Relaxed crystal structures

Mg2V2O7 (P-1), relaxed in r2SCAN:
{"group": "P-1", "cell": {"a": 13.615, "b": 5.407, "c": 4.931, "alpha": 81.43, "beta": 106.57, "gamma": 130.21}, "sites": [["Mg", "2i", 0.4168, 0.6205, 0.426], ["Mg", "2i", 0.084, 0.3785, 0.512], ["V", "2i", 0.1366, 1.0637, 0.1425], ["V", "2i", 0.3598, 1.0673, 0.9621], ["O", "2i", 0.2904, 0.2002, 0.1019], ["O", "2i", 0.0448, 1.0084, 0.7929], ["O", "2i", 0.4598, 1.0344, 0.2358], ["O", "2i", 0.2137, 0.3872, 0.3676], ["O", "2i", 0.0671, 0.7124, 0.3075], ["O", "2i", 0.4378, 0.3214, 0.7094], ["O", "2i", 0.2344, 0.7053, 0.8172]]}

Na4V2O7 (P212121), relaxed in r2SCAN:
{"group": "P2_12_12_1", "cell": {"a": 5.466, "b": 9.611, "c": 14.298}, "sites": [["Na", "4a", 0.2457, -0.0124, 0.0104], ["Na", "4a", 0.262, 0.969, 0.2602], ["Na", "4a", 0.2713, 0.6214, 0.0976], ["Na", "4a", 0.2965, 0.6617, 0.4242], ["V", "4a", 0.2418, 0.3077, 0.1412], ["V", "4a", 0.224, 0.3186, 0.3638], ["O", "4a", 0.3271, 0.3878, 0.2517], ["O", "4a", 0.4305, 0.3756, 0.0608], ["O", "4a", 0.3481, 0.4184, 0.4477], ["O", "4a", 0.9518, 0.3523, 0.115], ["O", "4a", 0.9162, 0.3282, 0.367], ["O", "4a", 0.2829, 0.1346, 0.1425], ["O", "4a", 0.3134, 0.1516, 0.3755]]}

Na3VO4 (Pnma), relaxed in r2SCAN:
{"group": "Pnma", "cell": {"a": 7.123, "b": 7.381, "c": 8.688}, "sites": [["Na", "4c", 0.1863, 0.25, 0.0701], ["Na", "8d", 0.013, 0.5115, 0.6944], ["V", "4c", 0.2522, 0.25, 0.5144], ["O", "4c", 0.0093, 0.25, 0.5054], ["O", "4c", 0.3452, 0.25, 0.3321], ["O", "8d", 0.1822, 0.5602, 0.1119]]}

Sr3V2O8 (R-3m), relaxed in HSEsol:
{"group": "R-3m", "cell": {"a": 5.554, "c": 19.88}, "sites": [["Sr", "3a", 0, 0, 0], ["Sr", "6c", 0, 0, 0.2017], ["V", "6c", 0, 0, 0.406], ["O", "6c", 0, 0, 0.3219], ["O", "18h", 0.1657, 0.8343, 0.5653]]}

Li4V2O7 (P212121), relaxed in r2SCAN:
{"group": "P2_12_12_1", "cell": {"a": 5.295, "b": 8.197, "c": 14.666}, "sites": [["Li", "4a", 0.2563, 0.9224, 0.0773], ["Li", "4a", 0.3688, 0.9546, 0.2891], ["Li", "4a", 0.2413, 0.561, 0.064], ["Li", "4a", 0.3685, 0.6917, 0.4423], ["V", "4a", 0.1419, 0.2477, 0.1627], ["V", "4a", 0.2644, 0.2944, 0.3715], ["O", "4a", 0.2914, 0.3605, 0.2535], ["O", "4a", 0.2911, 0.3023, 0.0643], ["O", "4a", 0.3828, 0.4466, 0.438], ["O", "4a", 0.833, 0.2886, 0.1529], ["O", "4a", 0.9681, 0.2481, 0.4015], ["O", "4a", 0.1936, 0.0497, 0.1826], ["O", "4a", 0.4397, 0.1258, 0.384]]}

K4V2O7 (P212121), relaxed in r2SCAN:
{"group": "P2_12_12_1", "cell": {"a": 5.88, "b": 10.665, "c": 15.421}, "sites": [["K", "4a", 0.2628, 0.9836, 0.016], ["K", "4a", 0.2596, 0.979, 0.2678], ["K", "4a", 0.2639, 0.6216, 0.1009], ["K", "4a", 0.2304, 0.6704, 0.4233], ["V", "4a", 0.2616, 0.3179, 0.1454], ["V", "4a", 0.2015, 0.3254, 0.3592], ["O", "4a", 0.3094, 0.3778, 0.2541], ["O", "4a", 0.483, 0.3688, 0.0854], ["O", "4a", 0.3029, 0.423, 0.4357], ["O", "4a", 1.0232, 0.3826, 0.1048], ["O", "4a", 0.9161, 0.3351, 0.3571], ["O", "4a", 0.2419, 0.1606, 0.1414], ["O", "4a", 0.2787, 0.1759, 0.3798]]}
